Relaxed crystal structures

AgCuZrTe3 (C2/m), relaxed in r2SCAN+rVV10:
{"group": "C2/m", "cell": {"a": 20.537, "b": 4.095, "c": 7.612, "beta": 95.57}, "sites": [["Ag", "4i", 0.2038, 0, 0.4486], ["Cu", "4i", 0.4562, 0, 0.8586], ["Zr", "4i", 0.1453, 0, 0.0577], ["Te", "4i", 0.0716, 0, 0.3452], ["Te", "4i", 0.2542, 0, 0.7998], ["Te", "4i", 0.4149, 0, 0.1685]]}

HgCdTeSe (I212121), relaxed in r2SCAN+rVV10:
{"group": "I2_12_12_1", "cell": {"a": 6.333, "b": 6.321, "c": 12.612}, "sites": [["Cd", "4a", 0.2243, 0, 0.25], ["Hg", "4b", 0.25, 0.4853, 0], ["Se", "4c", 0, 0.25, 0.125], ["Te", "4c", 0, 0.25, 0.6274]]}

Hg3CdTe2S2 (C2), relaxed in r2SCAN+rVV10:
{"group": "I2", "cell": {"a": 6.201, "b": 6.204, "c": 12.371, "beta": 89.93}, "sites": [["Cd", "2a", 0, 0.46, 0], ["Hg", "2b", 0, 0.5341, 0.5], ["Hg", "4c", 0.9676, 0.0117, 0.2507], ["S", "4c", 0.748, 0.2562, 0.1248], ["Te", "4c", 0.7446, 0.2537, 0.6239]]}

Cd2TeSe (R3m), relaxed in r2SCAN+rVV10:
{"group": "R3m", "cell": {"a": 4.462, "c": 21.864}, "sites": [["Cd", "3a", 0, 0, 0], ["Cd", "3a", 0, 0, 0.4894], ["Se", "3a", 0, 0, 0.1207], ["Te", "3a", 0, 0, 0.6184]]}

Cd4Te2SeS (R3m), relaxed in r2SCAN+rVV10:
{"group": "R3m", "cell": {"a": 4.414, "c": 43.376}, "sites": [["Cd", "3a", 0, 0, 0], ["Cd", "3a", 0, 0, 0.7461], ["Cd", "3a", 0, 0, 0.503], ["Cd", "3a", 0, 0, 0.2431], ["Se", "3a", 0, 0, 0.0607], ["Te", "3a", 0, 0, 0.811], ["S", "3a", 0, 0, 0.5613], ["Te", "3a", 0, 0, 0.3081]]}

Cd2TeSe (P3m1), relaxed in r2SCAN+rVV10:
{"group": "P3m1", "cell": {"a": 4.459, "c": 7.303}, "sites": [["Cd", "1b", "1/3", "2/3", 0], ["Se", "1b", "1/3", "2/3", 0.3618], ["Cd", "1c", "2/3", "1/3", 0.4678], ["Te", "1c", "2/3", "1/3", 0.8548]]}

Cd2TeS (P3m1), relaxed in r2SCANh:
{"group": "P3m1", "cell": {"a": 4.388, "c": 7.189}, "sites": [["Cd", "1b", "1/3", "2/3", 0], ["S", "1b", "1/3", "2/3", 0.3528], ["Cd", "1c", "2/3", "1/3", 0.4484], ["Te", "1c", "2/3", "1/3", 0.8426]]}

Cd4Te2SeS (Pm), relaxed in r2SCAN+rVV10:
{"group": "Pm", "cell": {"a": 7.647, "b": 4.411, "c": 7.232, "beta": 90}, "sites": [["Cd", "1a", 0, 0, 0.003], ["Cd", "1b", 0.5015, 0.5, 0.9862], ["Cd", "1a", 0.3253, 0, 0.4515], ["Cd", "1b", 0.8431, 0.5, 0.4526], ["S", "1a", 0.9994, 0, 0.3532], ["Se", "1b", 0.5025, 0.5, 0.3509], ["Te", "1a", 0.33, 0, 0.8418], ["Te", "1b", 0.8379, 0.5, 0.8437]]}

Cd4Te2SeS (I-4), relaxed in r2SCAN+rVV10:
{"group": "I-4", "cell": {"a": 6.248, "c": 12.451}, "sites": [["Cd", "8g", 0.2206, 0.2427, 0.1221], ["S", "2a", 0, 0, 0], ["Se", "2c", 0, 0.5, 0.25], ["Te", "2b", 0, 0, 0.5], ["Te", "2d", 0, 0.5, 0.75]]}

Cd4Te2SeS (Pc), relaxed in r2SCAN+rVV10:
{"group": "Pn", "cell": {"a": 8.813, "b": 7.641, "c": 7.222, "beta": 90.02}, "sites": [["Cd", "2a", 0.1139, 0.8192, 0.3535], ["Cd", "2a", 0.6327, 0.857, 0.3918], ["Cd", "2a", 0.3889, 0.3184, 0.3686], ["Cd", "2a", 0.8573, 0.3421, 0.3924], ["S", "2a", 0.1246, 0.8269, 0.0015], ["Se", "2a", 0.3711, 0.3273, 0.0021], ["Te", "2a", 0.6215, 0.8402, 0.0018], ["Te", "2a", 0.8757, 0.3363, 0.0024]]}
